Relaxed surfaces of Sc3Bi2Se (P63/mmc)

Miller indices refer to the conventional cell with roughly a = 4.1 Å, c = 20.4 Å. A slab's termination, or an adsorbate's site, needn't be the most stable one. Unless it was free, the lattice is the bulk crystal's, which may come from another functional.

A (10-10) slab (12 Bi, 18 Sc and 6 Se atoms), relaxed in r2SCAN+rVV10:
36
Lattice="4.1048 0 0 0 20.583 0 0 0 24.3796" pbc="T T F"
Bi 0 1.969 7.299
Bi 0 8.322 7.299
Se 0 15.437 7.758
Sc 2.052 0.272 8.582
Sc 2.052 10.02 8.582
Sc 2.052 3.491 8.809
Sc 2.052 6.8 8.809
Sc 2.052 13.916 8.809
Sc 2.052 16.958 8.809
Bi 0 11.953 9.626
Bi 0 18.921 9.626
Se 0 5.146 9.935
Se 2.052 15.437 11.042
Bi 2.052 1.776 11.12
Bi 2.052 8.516 11.12
Sc 0 13.827 12.101
Sc 0 17.047 12.101
Sc 0 0 12.19
Sc 0 10.291 12.19
Sc 0 3.536 12.279
Sc 0 6.756 12.279
Se 2.052 5.146 13.337
Bi 2.052 12.067 13.26
Bi 2.052 18.807 13.26
Se 0 15.437 14.444
Bi 0 1.662 14.754
Bi 0 8.63 14.754
Sc 2.052 3.625 15.571
Sc 2.052 6.667 15.571
Sc 2.052 13.783 15.57
Sc 2.052 17.092 15.57
Sc 2.052 10.563 15.798
Sc 2.052 20.311 15.798
Se 0 5.146 16.622
Bi 0 12.261 17.08
Bi 0 18.614 17.08

A (10-13) slab (32 Bi, 48 Sc and 16 Se atoms), relaxed in r2SCAN+rVV10:
96
Lattice="8.2095 0 0 2.0524 23.1817 0 0 0 27.6361" pbc="T T F"
Sc 6.178 7.316 7.959
Sc 8.183 14.806 8.172
Sc 6.171 22.975 8.167
Bi 2.023 4.649 8.513
Bi 6.181 4.574 8.482
Bi 2.044 20.495 8.642
Bi 6.189 20.299 8.733
Bi 3.954 8.466 9.147
Bi 8.334 8.572 9.145
Se 4.112 12.415 9.099
Se 8.187 12.402 9.086
Bi 2.204 16.11 9.118
Bi 6.026 16.22 9.099
Sc 8.294 2.55 9.215
Sc 8.332 18.304 9.176
Sc 3.998 18.391 9.155
Sc 4.049 2.664 9.295
Sc 2.13 10.63 9.437
Sc 6.064 10.557 9.422
Se 2.112 0.704 9.567
Se 6.105 0.748 9.555
Sc 4.043 5.735 10.472
Sc 8.268 5.763 10.452
Sc 2.117 13.449 10.714
Sc 6.084 13.44 10.697
Sc 4.05 21.383 10.708
Sc 8.287 21.402 10.697
Bi 8.209 3.154 11.984
Bi 4.111 18.744 12.02
Bi 8.208 18.763 12.017
Bi 4.106 3.19 12.079
Se 2.059 10.942 12.076
Se 6.146 10.946 12.066
Sc 6.176 16.623 12.136
Sc 4.116 8.975 12.229
Sc 8.189 8.979 12.243
Sc 2.038 16.621 12.17
Sc 2.077 1.028 12.348
Sc 6.138 1.033 12.34
Bi 6.162 6.831 12.348
Bi 2.041 6.858 12.373
Bi 8.207 14.502 12.5
Bi 4.107 14.561 12.548
Se 2.057 22.294 12.578
Se 6.159 22.273 12.561
Sc 2.018 4.227 13.828
Sc 6.191 4.236 13.808
Sc 4.106 11.847 13.771
Sc 8.201 11.832 13.806
Sc 2.061 19.813 13.83
Sc 6.156 19.798 13.865
Se 4.103 9.372 15.075
Se 8.205 9.351 15.058
Bi 2.055 17.143 15.136
Bi 6.154 17.084 15.088
Bi 2.048 1.632 15.288
Bi 6.168 1.606 15.263
Sc 2.072 7.431 15.296
Sc 6.132 7.436 15.288
Sc 2.072 22.666 15.393
Sc 6.146 22.67 15.407
Sc 4.086 15.022 15.5
Sc 8.224 15.024 15.466
Bi 4.103 5.273 15.557
Bi 2.054 12.882 15.619
Bi 6.151 12.901 15.616
Se 4.116 20.699 15.57
Se 8.203 20.703 15.561
Bi 8.21 5.31 15.652
Sc 1.975 10.244 16.939
Sc 6.212 10.262 16.928
Sc 4.178 18.205 16.939
Sc 8.145 18.196 16.922
Sc 4.167 2.728 17.164
Sc 8.151 2.7 17.184
Se 2.104 7.716 18.081
Se 6.098 7.759 18.069
Sc 8.132 21.015 18.199
Sc 4.198 21.088 18.214
Sc 4.161 5.8 18.341
Sc 8.125 5.913 18.421
Bi 4.256 -0.002 18.489
Sc 1.93 13.341 18.46
Sc 6.264 13.255 18.481
Bi 4.236 15.425 18.537
Bi 8.058 15.536 18.518
Se 6.15 19.23 18.537
Bi 10.138 23.073 18.491
Se 2.075 19.244 18.55
Bi 4.073 11.346 18.903
Bi 8.218 11.151 18.994
Bi 6.187 3.815 19.124
Bi 2.029 3.889 19.154
Sc 4.091 8.67 19.47
Sc 2.079 16.84 19.464
Sc 2.032 1.147 19.677

A (10-12) slab (16 Bi, 24 Sc and 8 Se atoms), relaxed in r2SCAN+rVV10:
48
Lattice="4.1048 0 0 0 21.7763 0 0 0 28.3854" pbc="T T F"
Bi 0 7.006 7.281
Sc 2.052 5.006 8.229
Bi 2.052 21.564 8.375
Sc 0 15.713 8.584
Se 0 3.342 8.823
Sc 2.052 8.242 9.004
Sc 0 19.635 9.119
Bi 2.052 17.455 9.464
Se 0 13.595 9.988
Sc 0 0.977 10.158
Bi 0 9.762 10.631
Sc 2.052 11.854 10.598
Bi 2.052 6.049 10.928
Sc 0 3.972 11.45
Sc 2.052 14.898 11.45
Bi 0 20.363 11.941
Se 2.052 2.092 11.974
Sc 0 7.394 12.525
Sc 2.052 18.306 12.462
Bi 0 16.268 13.065
Se 2.052 12.654 13.157
Sc 0 10.774 13.62
Sc 2.052 21.615 13.671
Bi 0 4.933 14.227
Bi 2.052 8.719 14.158
Sc 0 13.813 14.715
Sc 2.052 2.879 14.766
Se 0 0.998 15.228
Bi 2.052 19.161 15.32
Sc 2.052 6.258 15.86
Sc 0 17.122 15.923
Se 0 11.56 16.411
Bi 2.052 15.065 16.444
Sc 2.052 9.68 16.935
Sc 0 20.531 16.936
Bi 0 7.603 17.457
Sc 0 1.798 17.788
Bi 2.052 3.89 17.754
Sc 2.052 12.675 18.227
Se 2.052 0.057 18.398
Bi 0 17.973 18.922
Sc 2.052 15.793 19.267
Sc 0 5.41 19.381
Se 2.052 10.31 19.562
Sc 2.052 19.715 19.802
Bi 0 13.865 20.01
Sc 0 8.646 20.157
Bi 2.052 6.646 21.104

A (1 1 -2 12) slab (32 Bi, 48 Sc and 16 Se atoms), relaxed in r2SCAN+rVV10:
96
Lattice="7.1097 0 0 0 32.0972 0 0 0 24.2976" pbc="T T F"
Bi 0.958 7.063 7.129
Bi 6.152 23.111 7.129
Bi 5.97 12.576 7.346
Bi 1.139 28.624 7.346
Sc 6.936 4.259 7.646
Sc 0.123 9.87 7.599
Sc 0.174 20.307 7.646
Sc 6.987 25.919 7.599
Se 6.066 1.612 7.736
Se 1.044 17.66 7.736
Sc 6.927 15.157 8.063
Sc 0.183 31.206 8.063
Bi 4.521 5.388 8.584
Bi 2.588 21.437 8.584
Sc 3.307 8.103 8.728
Bi 2.5 11.002 8.667
Sc 3.802 24.152 8.728
Bi 4.61 27.05 8.667
Sc 3.787 2.497 9.003
Sc 3.323 18.546 9.003
Se 2.406 0.09 9.121
Se 4.703 16.139 9.121
Sc 3.78 13.531 9.165
Sc 3.33 29.58 9.165
Sc 7.022 6.645 9.929
Sc 0.087 22.693 9.929
Bi 5.798 9.349 10.02
Bi 1.311 25.398 10.02
Bi 1.235 3.859 10.087
Bi 5.875 19.908 10.087
Sc 0.036 12.066 10.163
Sc 7.074 28.114 10.163
Sc 0.023 1.154 10.288
Se 1.221 14.613 10.288
Sc 7.086 17.203 10.288
Se 5.889 30.661 10.288
Bi 2.31 7.743 11.381
Bi 4.799 23.792 11.381
Sc 3.538 5.035 11.455
Sc 3.51 10.49 11.49
Sc 3.571 21.084 11.455
Sc 3.6 26.539 11.49
Se 4.753 13.019 11.606
Sc 3.522 15.57 11.623
Se 2.357 29.068 11.606
Sc 3.588 31.619 11.623
Bi 4.729 2.288 11.656
Bi 2.381 18.336 11.656
Bi 5.935 6.187 12.641
Bi 1.174 22.236 12.641
Sc 7.076 8.953 12.675
Se 1.198 11.504 12.692
Sc 0.033 25.002 12.675
Se 5.912 27.553 12.692
Sc 0.016 3.44 12.842
Sc 7.065 14.033 12.807
Sc 7.093 19.488 12.842
Sc 0.045 30.082 12.807
Bi 1.244 0.732 12.917
Bi 5.865 16.78 12.917
Sc 3.531 7.321 14.01
Se 4.776 9.911 14.01
Sc 3.578 23.369 14.01
Se 2.334 25.959 14.01
Sc 3.591 12.458 14.135
Sc 3.519 28.506 14.135
Bi 2.32 4.616 14.211
Bi 4.79 20.664 14.211
Bi 2.243 15.174 14.278
Bi 4.866 31.223 14.278
Sc 3.642 1.83 14.369
Sc 3.468 17.879 14.369
Sc 0.225 10.992 15.133
Sc 6.885 27.041 15.133
Se 1.148 8.385 15.177
Se 5.961 24.433 15.177
Sc 6.878 5.978 15.295
Sc 0.232 22.026 15.295
Sc 0.248 0.372 15.57
Bi 6.054 13.522 15.631
Sc 6.862 16.42 15.57
Bi 1.055 29.57 15.631
Bi 6.143 3.087 15.714
Bi 0.967 19.135 15.714
Sc 3.372 9.366 16.234
Sc 3.737 25.415 16.234
Se 4.599 6.863 16.561
Se 2.511 22.912 16.561
Sc 3.729 4.216 16.652
Sc 3.678 14.653 16.699
Sc 3.381 20.265 16.652
Sc 3.432 30.702 16.699
Bi 2.416 11.948 16.951
Bi 4.694 27.996 16.951
Bi 2.597 1.412 17.168
Bi 4.512 17.461 17.168
